Relaxed structures from a DFT study of B on Ge's site at the coherent twin boundary on (111) in Ge (Fd-3m)

They can include metastable forms, forms that only their symmetry keeps from distorting, and reference structures, such as a clean host or a free molecule. Many lattices were held, and may come from another functional. Learned potentials proposed many of the starting structures, and made any amorphous part.

A periodic cell with the fault and a point defect at one site (1 B and 239 Ge atoms, charge -1), relaxed in r2SCAN:
240
Lattice="12.0491 -6.9566 0 0 13.9131 0 0 0 32.8123" pbc="T T T"
Ge 6.027 -3.479 0.008
Ge 10.055 -3.487 0.032
Ge 0.001 0 0.008
Ge 4.016 0 0.008
Ge 8.034 -0.002 0.008
Ge 2.009 3.477 0.008
Ge 6.012 3.47 0.032
Ge 10.04 3.478 0.008
Ge 0.001 6.958 0.008
Ge 4.016 6.958 0.008
Ge 8.032 6.955 0.008
Ge 2.009 10.45 0.032
Ge 6.028 -3.476 2.467
Ge 10.072 -3.496 2.501
Ge 0.012 0.006 2.466
Ge 4.004 0.007 2.466
Ge 8.032 -0.004 2.467
Ge 2.008 3.463 2.466
Ge 5.994 3.46 2.501
Ge 10.038 3.48 2.467
Ge 0.004 6.957 2.467
Ge 4.013 6.957 2.467
Ge 8.034 6.952 2.467
Ge 2.009 10.469 2.501
Ge 8.039 -4.639 3.281
Ge 6.017 -1.155 3.279
Ge 10.045 -1.164 3.281
Ge 8.028 2.317 3.281
Ge 2.009 5.787 3.279
Ge 6.022 5.793 3.282
Ge 10.05 5.801 3.28
Ge 0.003 9.28 3.281
Ge 4.015 9.28 3.281
Ge 2.009 -1.122 3.351
Ge 0.034 2.299 3.352
Ge 3.984 2.3 3.352
Ge 8.076 -4.653 5.736
Ge 6.022 -1.159 5.736
Ge 10.074 -1.189 5.735
Ge 7.99 2.303 5.736
Ge 2.008 5.794 5.736
Ge 5.991 5.767 5.736
Ge 10.043 5.797 5.736
Ge 0.009 9.319 5.736
Ge 4.008 9.319 5.736
Ge 2.008 -0.873 5.824
Ge 0.248 2.174 5.824
Ge 3.768 2.175 5.825
Ge 10.126 -5.791 6.532
Ge 8.039 -2.321 6.538
Ge 3.969 -2.249 6.532
B 2.009 1.16 6.536
Ge 5.94 1.166 6.532
Ge 10.042 1.159 6.538
Ge 0.037 4.561 6.532
Ge 3.981 4.561 6.532
Ge 8.028 4.634 6.538
Ge 2.01 8.122 6.538
Ge 6.026 8.116 6.538
Ge 0.049 11.664 6.532
Ge 2.009 1.16 8.714
Ge 10.052 -5.794 9.01
Ge 4.01 -2.311 9.01
Ge 8.032 -2.317 9.017
Ge 6.015 1.163 9.01
Ge 10.042 1.16 9.016
Ge 0.004 4.628 9.01
Ge 4.015 4.628 9.01
Ge 8.035 4.639 9.018
Ge 2.009 8.114 9.017
Ge 6.026 8.117 9.016
Ge 0.008 11.602 9.01
Ge 8.038 -4.64 9.829
Ge 6.019 -1.157 9.831
Ge 10.046 -1.163 9.829
Ge 2.008 -1.099 9.774
Ge 0.052 2.289 9.774
Ge 3.965 2.289 9.773
Ge 8.028 2.315 9.829
Ge 2.008 5.791 9.832
Ge 6.02 5.795 9.829
Ge 10.046 5.8 9.832
Ge 0 9.281 9.829
Ge 4.017 9.281 9.829
Ge 2.009 -1.135 12.242
Ge 0.022 2.308 12.242
Ge 3.997 2.308 12.242
Ge 8.036 -4.638 12.284
Ge 6.024 -1.158 12.286
Ge 10.044 -1.16 12.284
Ge 8.032 2.318 12.284
Ge 2.009 5.796 12.286
Ge 6.024 5.797 12.284
Ge 10.043 5.799 12.287
Ge 0.001 9.278 12.284
Ge 4.017 9.279 12.284
Ge 6.027 -3.477 13.105
Ge 10.059 -3.488 13.081
Ge 0.005 0.003 13.098
Ge 4.012 0.003 13.098
Ge 8.034 -0.002 13.104
Ge 2.009 3.473 13.098
Ge 6.008 3.469 13.081
Ge 10.04 3.479 13.105
Ge 0.002 6.958 13.105
Ge 4.016 6.958 13.104
Ge 8.033 6.955 13.104
Ge 2.009 10.455 13.081
Ge 10.049 -3.482 15.547
Ge 6.017 3.474 15.547
Ge 2.009 10.444 15.547
Ge 6.026 -3.478 15.564
Ge 0.002 0.001 15.559
Ge 4.015 0.002 15.558
Ge 8.034 0 15.563
Ge 2.009 3.477 15.558
Ge 10.041 3.479 15.564
Ge 0.001 6.958 15.564
Ge 4.017 6.958 15.563
Ge 8.033 6.957 15.564
Ge 10.043 -5.797 16.382
Ge 4.015 -2.317 16.382
Ge 8.039 -2.322 16.377
Ge 2.008 1.16 16.385
Ge 6.023 1.159 16.382
Ge 10.041 1.16 16.386
Ge 0.001 4.636 16.382
Ge 4.015 4.636 16.382
Ge 8.026 4.634 16.377
Ge 2.008 8.123 16.377
Ge 6.024 8.116 16.386
Ge 0.001 11.596 16.382
Ge 10.042 -5.796 18.843
Ge 4.016 -2.318 18.843
Ge 8.036 -2.32 18.84
Ge 2.008 1.16 18.846
Ge 6.024 1.16 18.843
Ge 10.041 1.16 18.846
Ge 0 4.637 18.843
Ge 4.017 4.637 18.843
Ge 8.03 4.636 18.84
Ge 2.008 8.12 18.84
Ge 6.025 8.116 18.846
Ge 0.001 11.595 18.843
Ge 8.033 -4.638 19.667
Ge 2.008 -1.159 19.668
Ge 6.025 -1.16 19.663
Ge 10.041 -1.16 19.667
Ge 0 2.319 19.668
Ge 4.016 2.319 19.668
Ge 8.032 2.319 19.667
Ge 2.008 5.799 19.663
Ge 6.024 5.797 19.667
Ge 10.039 5.796 19.663
Ge -0.001 9.276 19.667
Ge 4.016 9.276 19.667
Ge 8.033 -4.637 22.125
Ge 2.008 -1.159 22.127
Ge 6.026 -1.159 22.122
Ge 10.041 -1.159 22.125
Ge 0 2.319 22.127
Ge 4.017 2.319 22.127
Ge 8.033 2.319 22.125
Ge 2.008 5.799 22.122
Ge 6.025 5.798 22.125
Ge 10.04 5.797 22.122
Ge 0 9.276 22.125
Ge 4.016 9.276 22.125
Ge 6.024 -3.478 22.951
Ge 10.04 -3.478 22.952
Ge 4.017 -0.001 22.952
Ge 8.032 0 22.951
Ge 2.007 3.48 22.952
Ge 6.024 3.478 22.952
Ge 10.04 3.479 22.951
Ge 0 6.956 22.951
Ge 4.015 6.956 22.951
Ge 8.032 6.957 22.951
Ge 12.047 6.956 22.952
Ge 2.007 10.435 22.952
Ge 6.024 -3.478 25.433
Ge 10.04 -3.478 25.433
Ge 4.017 -0.001 25.434
Ge 8.032 0 25.433
Ge 2.008 3.48 25.435
Ge 6.024 3.478 25.433
Ge 10.041 3.479 25.433
Ge 0 6.956 25.433
Ge 4.016 6.956 25.433
Ge 8.033 6.956 25.433
Ge 12.047 6.955 25.435
Ge 2.008 10.434 25.433
Ge 8.033 -4.637 26.259
Ge 2.009 -1.16 26.259
Ge 6.027 -1.16 26.263
Ge 10.041 -1.159 26.259
Ge 0 2.319 26.259
Ge 4.017 2.319 26.259
Ge 8.033 2.32 26.259
Ge 2.009 5.799 26.263
Ge 6.025 5.797 26.259
Ge 10.04 5.797 26.264
Ge 0.001 9.275 26.259
Ge 4.017 9.275 26.259
Ge 8.033 -4.638 28.717
Ge 2.008 -1.16 28.717
Ge 6.027 -1.162 28.724
Ge 10.041 -1.16 28.717
Ge 0 2.318 28.717
Ge 4.016 2.318 28.717
Ge 8.032 2.318 28.717
Ge 2.008 5.799 28.724
Ge 6.024 5.796 28.717
Ge 10.038 5.795 28.724
Ge 0 9.275 28.717
Ge 4.016 9.275 28.717
Ge 10.041 -5.797 29.541
Ge 4.016 -2.32 29.54
Ge 8.038 -2.322 29.547
Ge 2.008 1.159 29.537
Ge 6.025 1.16 29.54
Ge 10.041 1.159 29.538
Ge -0.001 4.637 29.541
Ge 4.018 4.637 29.54
Ge 8.028 4.635 29.547
Ge 2.008 8.121 29.547
Ge 6.025 8.116 29.538
Ge 0.001 11.593 29.541
Ge 10.042 -5.799 32.002
Ge 4.016 -2.318 32.001
Ge 8.044 -2.326 32.012
Ge 2.008 1.159 31.996
Ge 6.023 1.158 32.001
Ge 10.041 1.159 31.998
Ge 0.001 4.636 32.001
Ge 4.015 4.636 32.001
Ge 8.022 4.631 32.011
Ge 2.008 8.128 32.011
Ge 6.025 8.115 31.998
Ge 0 11.595 32.001

A periodic cell with the fault and a point defect at one site (1 B and 239 Ge atoms, charge -1), relaxed in r2SCAN:
240
Lattice="12.0491 -6.9566 0 0 13.9131 0 0 0 32.8123" pbc="T T T"
Ge 6.026 -3.477 0.008
Ge 10.043 -3.479 0.008
Ge 0.004 0.002 0.007
Ge 4.017 0.024 0.05
Ge 8.03 0.002 0.007
Ge 2.03 3.466 0.05
Ge 6.004 3.466 0.05
Ge 10.041 3.477 0.008
Ge 0.002 6.956 0.008
Ge 4.017 6.953 0.007
Ge 8.032 6.956 0.008
Ge 2.009 10.436 0.008
Ge 6.024 -3.476 2.466
Ge 10.044 -3.48 2.465
Ge 0.01 0.005 2.465
Ge 8.022 0.006 2.465
Ge 4.017 0.062 2.521
Ge 2.063 3.446 2.522
Ge 5.97 3.447 2.522
Ge 10.038 3.477 2.466
Ge 4.016 6.944 2.465
Ge 0.003 6.955 2.465
Ge 8.03 6.955 2.466
Ge 2.009 10.438 2.465
Ge 8.034 -4.637 3.277
Ge 2.022 -1.155 3.28
Ge 6.012 -1.155 3.28
Ge 10.035 -1.155 3.269
Ge 0.011 2.328 3.28
Ge 8.023 2.329 3.28
Ge 2.006 5.783 3.28
Ge 6.028 5.783 3.28
Ge 10.048 5.801 3.27
Ge 0.001 9.276 3.277
Ge 4.017 9.268 3.269
Ge 4.017 2.319 3.577
Ge 10.035 -1.158 5.724
Ge 2.04 -1.081 5.733
Ge 5.992 -1.082 5.733
Ge 0.083 2.308 5.732
B 4.017 2.318 5.726
Ge 7.948 2.309 5.732
Ge 12.048 2.319 5.732
Ge 2.059 5.73 5.733
Ge 5.972 5.729 5.733
Ge 10.045 5.8 5.724
Ge 4.015 9.27 5.724
Ge 8.031 9.274 5.733
Ge 2.256 1.303 6.439
Ge 5.779 1.302 6.44
Ge 4.016 4.352 6.44
Ge 10.083 -5.785 6.532
Ge 4.017 -2.315 6.521
Ge 8.002 -2.289 6.532
Ge 9.999 1.171 6.532
Ge 0.003 4.636 6.522
Ge 8.03 4.637 6.522
Ge 2.019 8.074 6.532
Ge 6.012 8.073 6.532
Ge 0.031 11.626 6.532
Ge 2.048 1.183 8.94
Ge 5.986 1.183 8.941
Ge 4.016 4.593 8.941
Ge 10.05 -5.793 9.01
Ge 4.016 -2.32 9.001
Ge 8.025 -2.312 9.01
Ge 12.048 -2.318 9.001
Ge 10.032 1.163 9.01
Ge 8.034 4.639 9.002
Ge 2.01 8.106 9.01
Ge 6.022 8.107 9.01
Ge 0.007 11.602 9.01
Ge 8.031 -4.638 9.823
Ge 10.039 -1.159 9.827
Ge 2.015 -1.133 9.804
Ge 6.016 -1.134 9.804
Ge 0.025 2.312 9.804
Ge 8.007 2.313 9.805
Ge 2.025 5.777 9.804
Ge 6.005 5.778 9.805
Ge 10.041 5.798 9.828
Ge -0.001 9.276 9.823
Ge 4.015 9.275 9.827
Ge 4.016 2.319 9.863
Ge 8.033 -4.637 12.28
Ge 10.041 -1.159 12.282
Ge 2.011 -1.149 12.267
Ge 6.022 -1.148 12.267
Ge 0.01 2.317 12.267
Ge 4.017 2.32 12.307
Ge 8.023 2.317 12.268
Ge 2.016 5.79 12.268
Ge 6.017 5.79 12.268
Ge 10.041 5.798 12.283
Ge 0 9.276 12.28
Ge 4.016 9.276 12.282
Ge 6.024 -3.47 13.094
Ge 10.047 -3.482 13.094
Ge 0.002 0.002 13.1
Ge 4.016 -0.001 13.11
Ge 8.03 0.002 13.099
Ge 2.007 3.479 13.111
Ge 6.025 3.479 13.111
Ge 10.034 3.475 13.094
Ge 0.006 6.953 13.094
Ge 4.016 6.954 13.099
Ge 8.026 6.953 13.094
Ge 2.007 10.443 13.093
Ge 6.025 -3.475 15.557
Ge 10.044 -3.479 15.557
Ge 0.001 0.001 15.561
Ge 4.017 -0.002 15.568
Ge 8.032 0.001 15.56
Ge 2.006 3.481 15.568
Ge 6.027 3.481 15.569
Ge 10.038 3.477 15.557
Ge 0.003 6.956 15.557
Ge 4.017 6.957 15.561
Ge 8.03 6.956 15.557
Ge 2.008 10.439 15.557
Ge 8.034 -2.319 16.381
Ge 12.047 -2.318 16.389
Ge 2.008 1.16 16.387
Ge 6.024 1.16 16.387
Ge 10.041 1.159 16.381
Ge 4.016 4.638 16.387
Ge 8.034 4.639 16.389
Ge 12.047 4.637 16.381
Ge 2.008 8.118 16.381
Ge 6.024 8.118 16.381
Ge 10.039 8.115 16.381
Ge 4.016 11.593 16.388
Ge 10.04 -5.797 18.844
Ge 4.016 -2.32 18.849
Ge 8.034 -2.319 18.844
Ge 12.048 -2.317 18.849
Ge 2.008 1.16 18.848
Ge 6.025 1.16 18.848
Ge 10.042 1.16 18.844
Ge 4.017 4.639 18.848
Ge 8.034 4.639 18.849
Ge 2.008 8.118 18.844
Ge 6.025 8.117 18.844
Ge -0.001 11.594 18.844
Ge 8.032 -4.637 19.668
Ge 12.048 -4.638 19.669
Ge 6.025 -1.16 19.669
Ge 10.039 -1.159 19.67
Ge 4.016 2.319 19.669
Ge 8.033 2.318 19.669
Ge 2.008 5.799 19.669
Ge 6.024 5.799 19.669
Ge 10.042 5.798 19.67
Ge -0.001 9.276 19.668
Ge 4.016 9.274 19.67
Ge 2.007 12.753 19.669
Ge 8.034 -4.637 22.127
Ge 2.008 -1.159 22.128
Ge 6.027 -1.159 22.128
Ge 10.041 -1.158 22.128
Ge 0 2.319 22.128
Ge 4.017 2.32 22.127
Ge 8.035 2.319 22.128
Ge 2.009 5.799 22.128
Ge 6.025 5.799 22.128
Ge 10.043 5.798 22.128
Ge 0.001 9.276 22.127
Ge 4.017 9.275 22.128
Ge 6.024 -3.478 22.954
Ge 10.041 -3.478 22.954
Ge 0 0 22.958
Ge 4.016 0 22.953
Ge 8.033 0 22.957
Ge 2.008 3.479 22.953
Ge 6.025 3.479 22.953
Ge 10.041 3.479 22.954
Ge 0 6.957 22.954
Ge 4.016 6.957 22.957
Ge 8.033 6.957 22.954
Ge 2.009 10.435 22.954
Ge 6.025 -3.478 25.436
Ge 10.042 -3.478 25.436
Ge 4.017 0 25.434
Ge 8.034 -0.001 25.44
Ge 2.008 3.478 25.434
Ge 6.025 3.478 25.434
Ge 10.041 3.478 25.436
Ge 0.001 6.956 25.436
Ge 4.017 6.958 25.44
Ge 8.033 6.956 25.436
Ge 2.009 10.435 25.436
Ge -0.001 13.912 25.441
Ge 8.034 -4.637 26.261
Ge 2.01 -1.159 26.263
Ge 6.025 -1.159 26.263
Ge 10.045 -1.161 26.267
Ge 0.002 2.32 26.263
Ge 4.018 2.319 26.259
Ge 8.033 2.32 26.263
Ge 2.009 5.797 26.263
Ge 6.026 5.797 26.263
Ge 10.039 5.796 26.267
Ge 0.001 9.276 26.261
Ge 4.018 9.279 26.266
Ge 8.033 -4.638 28.719
Ge 2.01 -1.159 28.722
Ge 6.024 -1.159 28.722
Ge 10.047 -1.163 28.727
Ge 0.002 2.319 28.722
Ge 4.016 2.318 28.717
Ge 8.031 2.319 28.722
Ge 2.009 5.795 28.722
Ge 6.024 5.795 28.722
Ge 10.035 5.793 28.727
Ge 0 9.275 28.719
Ge 4.017 9.282 28.727
Ge 10.042 -5.797 29.54
Ge 8.034 -2.319 29.54
Ge 2.011 1.16 29.544
Ge 6.023 1.16 29.543
Ge 10.041 1.159 29.54
Ge 4.017 4.635 29.543
Ge 2.009 8.116 29.54
Ge 6.025 8.116 29.54
Ge 0.001 11.594 29.54
Ge 4.017 -2.311 29.557
Ge 0.008 4.633 29.557
Ge 8.026 4.633 29.557
Ge 4.017 -2.3 32.024
Ge 8.034 -2.318 31.999
Ge 2.014 1.162 32.004
Ge 6.019 1.162 32.004
Ge 10.04 1.157 31.999
Ge 0.017 4.627 32.024
Ge 4.016 4.631 32.004
Ge 8.016 4.628 32.024
Ge 2.01 8.116 31.999
Ge 6.023 8.116 31.999
Ge 10.042 8.114 31.999
Ge -0.001 11.595 31.999

A periodic cell with the fault and a point defect at one site (1 B and 239 Ge atoms, charge -1), relaxed in r2SCAN:
240
Lattice="12.0491 -6.9566 0 0 13.9131 0 0 0 32.8123" pbc="T T T"
Ge 6.023 -3.473 0.004
Ge 10.047 -3.479 0.005
Ge 0.009 0.005 0.004
Ge 8.025 0.005 0.005
Ge 10.036 3.477 0.005
Ge 4.017 6.947 0.005
Ge 0.004 6.952 0.004
Ge 8.029 6.952 0.005
Ge 2.011 10.441 0.005
Ge 4.017 0.039 0.077
Ge 2.043 3.459 0.077
Ge 5.992 3.459 0.077
Ge 10.081 -3.492 2.461
Ge 6.017 -3.437 2.461
Ge 0.004 0.002 2.465
Ge 8.027 0.002 2.465
Ge 10.001 3.464 2.461
Ge 0.032 6.929 2.461
Ge 8 6.929 2.461
Ge 4.016 6.951 2.465
Ge 2.016 10.477 2.461
Ge 4.016 0.285 2.554
Ge 2.255 3.335 2.554
Ge 5.778 3.336 2.554
Ge 8.034 -4.638 3.262
Ge 10.045 -1.161 3.259
Ge 2.059 -1.092 3.255
Ge 5.974 -1.092 3.255
Ge 0.084 2.329 3.255
B 4.018 2.32 3.269
Ge 7.95 2.329 3.255
Ge 2.041 5.72 3.255
Ge 5.992 5.72 3.255
Ge 10.037 5.795 3.259
Ge 0.001 9.276 3.262
Ge 4.017 9.28 3.259
Ge 4.016 2.318 5.422
Ge 8.032 -4.638 5.717
Ge 10.046 -1.164 5.715
Ge 2.003 -1.147 5.708
Ge 6.028 -1.147 5.708
Ge 0.008 2.308 5.708
Ge 8.023 2.308 5.708
Ge 2.021 5.794 5.708
Ge 6.011 5.794 5.708
Ge 10.034 5.793 5.715
Ge -0.001 9.275 5.717
Ge 4.015 9.282 5.715
Ge 10.044 -5.798 6.529
Ge 4.017 -2.308 6.524
Ge 8.032 -2.316 6.529
Ge 2.06 1.19 6.473
Ge 5.973 1.19 6.473
Ge 10.037 1.159 6.53
Ge 0.009 4.632 6.524
Ge 4.017 4.577 6.473
Ge 8.024 4.632 6.525
Ge 2.011 8.113 6.529
Ge 6.022 8.113 6.53
Ge 0.001 11.597 6.529
Ge 10.044 -5.796 9.008
Ge 4.016 -2.319 9.003
Ge 8.031 -2.317 9.008
Ge 2.028 1.171 8.966
Ge 6.005 1.171 8.966
Ge 10.038 1.16 9.008
Ge 0 4.638 9.003
Ge 4.017 4.615 8.966
Ge 8.033 4.638 9.003
Ge 2.009 8.113 9.008
Ge 6.024 8.113 9.008
Ge 0.002 11.596 9.008
Ge 8.032 -4.638 9.831
Ge 10.041 -1.16 9.83
Ge 2.011 -1.147 9.815
Ge 6.021 -1.147 9.815
Ge 0.012 2.314 9.815
Ge 4.016 2.318 9.835
Ge 8.019 2.315 9.815
Ge 2.017 5.787 9.815
Ge 6.014 5.787 9.815
Ge 10.04 5.796 9.83
Ge -0.001 9.275 9.831
Ge 4.016 9.275 9.83
Ge 8.033 -4.637 12.287
Ge 2.009 -1.153 12.276
Ge 6.025 -1.153 12.276
Ge 10.042 -1.159 12.286
Ge 0.006 2.316 12.276
Ge 4.017 2.319 12.289
Ge 8.028 2.317 12.276
Ge 2.014 5.794 12.276
Ge 6.02 5.794 12.276
Ge 10.041 5.797 12.286
Ge 0.001 9.275 12.287
Ge 4.017 9.276 12.286
Ge 6.024 -3.473 13.102
Ge 10.045 -3.481 13.102
Ge 0 0 13.105
Ge 4.016 0 13.106
Ge 8.032 0 13.105
Ge 2.008 3.478 13.106
Ge 6.024 3.478 13.107
Ge 10.037 3.476 13.102
Ge 0.004 6.954 13.102
Ge 4.016 6.956 13.105
Ge 8.028 6.954 13.102
Ge 2.008 10.44 13.102
Ge 6.025 -3.475 15.564
Ge 10.044 -3.479 15.564
Ge 0.001 0 15.566
Ge 4.017 0 15.567
Ge 8.033 0 15.566
Ge 2.008 3.479 15.567
Ge 6.025 3.479 15.567
Ge 10.039 3.477 15.564
Ge 0.003 6.955 15.564
Ge 4.017 6.957 15.566
Ge 8.031 6.955 15.564
Ge 2.009 10.438 15.564
Ge 4.016 -2.318 16.391
Ge 8.034 -2.319 16.387
Ge 2.008 1.159 16.39
Ge 6.024 1.159 16.39
Ge 10.042 1.158 16.387
Ge 0 4.637 16.391
Ge 4.016 4.638 16.39
Ge 8.032 4.637 16.391
Ge 12.047 4.637 16.387
Ge 2.008 8.117 16.387
Ge 6.024 8.117 16.387
Ge 10.039 8.115 16.387
Ge 10.041 -5.797 18.849
Ge 8.034 -2.319 18.849
Ge 10.042 1.159 18.849
Ge 2.009 8.117 18.849
Ge 6.025 8.117 18.849
Ge 0 11.594 18.849
Ge 4.017 -2.318 18.852
Ge 2.009 1.16 18.851
Ge 6.025 1.16 18.851
Ge 0.001 4.638 18.852
Ge 4.017 4.638 18.851
Ge 8.033 4.638 18.852
Ge 8.033 -4.638 19.672
Ge 2.007 -1.16 19.673
Ge 6.026 -1.16 19.673
Ge 10.041 -1.159 19.673
Ge -0.001 2.318 19.673
Ge 4.016 2.319 19.673
Ge 8.033 2.318 19.673
Ge 2.009 5.798 19.673
Ge 6.024 5.798 19.673
Ge 10.041 5.797 19.673
Ge 0 9.275 19.672
Ge 4.016 9.275 19.673
Ge 8.034 -4.637 22.131
Ge 2.008 -1.159 22.132
Ge 6.027 -1.159 22.132
Ge 10.042 -1.159 22.131
Ge 0 2.318 22.132
Ge 4.017 2.319 22.131
Ge 8.034 2.318 22.132
Ge 2.01 5.799 22.132
Ge 6.025 5.799 22.132
Ge 10.042 5.798 22.131
Ge 0.001 9.276 22.131
Ge 4.018 9.276 22.131
Ge 6.025 -3.478 22.958
Ge 10.041 -3.478 22.957
Ge 4.017 -0.001 22.956
Ge 8.034 -0.001 22.962
Ge 2.008 3.479 22.956
Ge 6.025 3.479 22.957
Ge 10.041 3.479 22.957
Ge 0 6.956 22.958
Ge 4.017 6.958 22.962
Ge 8.033 6.956 22.957
Ge 12.048 6.956 22.962
Ge 2.009 10.435 22.957
Ge 6.025 -3.478 25.439
Ge 10.042 -3.479 25.439
Ge 4.017 0 25.437
Ge 8.036 -0.002 25.446
Ge 2.008 3.478 25.437
Ge 6.025 3.478 25.438
Ge 10.041 3.478 25.439
Ge 0.001 6.956 25.439
Ge 4.017 6.96 25.446
Ge 8.032 6.956 25.439
Ge 12.046 6.955 25.446
Ge 2.008 10.435 25.439
Ge 8.034 -4.637 26.264
Ge 2.01 -1.159 26.266
Ge 6.025 -1.159 26.266
Ge 10.047 -1.162 26.273
Ge 0.001 2.32 26.266
Ge 4.017 2.319 26.262
Ge 8.034 2.32 26.266
Ge 2.009 5.797 26.266
Ge 6.026 5.797 26.266
Ge 10.037 5.795 26.273
Ge 0.001 9.276 26.264
Ge 4.017 9.282 26.273
Ge 8.032 -4.638 28.722
Ge 2.008 -1.158 28.725
Ge 6.024 -1.158 28.725
Ge 10.052 -1.166 28.735
Ge 0.001 2.318 28.725
Ge 4.016 2.319 28.719
Ge 8.031 2.318 28.724
Ge 2.01 5.796 28.724
Ge 6.023 5.796 28.724
Ge 10.03 5.79 28.734
Ge 0 9.275 28.722
Ge 4.016 9.288 28.735
Ge 8.035 -2.319 29.543
Ge 2.01 1.16 29.543
Ge 6.024 1.16 29.543
Ge 10.042 1.158 29.542
Ge 4.017 4.636 29.543
Ge 12.048 4.638 29.543
Ge 2.01 8.118 29.542
Ge 6.024 8.118 29.542
Ge 10.041 8.114 29.542
Ge 4.017 -2.302 29.567
Ge 0.015 4.63 29.567
Ge 8.019 4.63 29.567
Ge 4.016 -2.283 32.037
Ge 8.036 -2.316 32.002
Ge 2.02 1.166 32.002
Ge 6.012 1.166 32.002
Ge 10.04 1.155 32.002
Ge 0.031 4.619 32.037
Ge 4.016 4.623 32.002
Ge 8.002 4.62 32.036
Ge 12.046 4.64 32.002
Ge 2.012 8.117 32.002
Ge 6.02 8.117 32.002
Ge 10.041 8.112 32.002
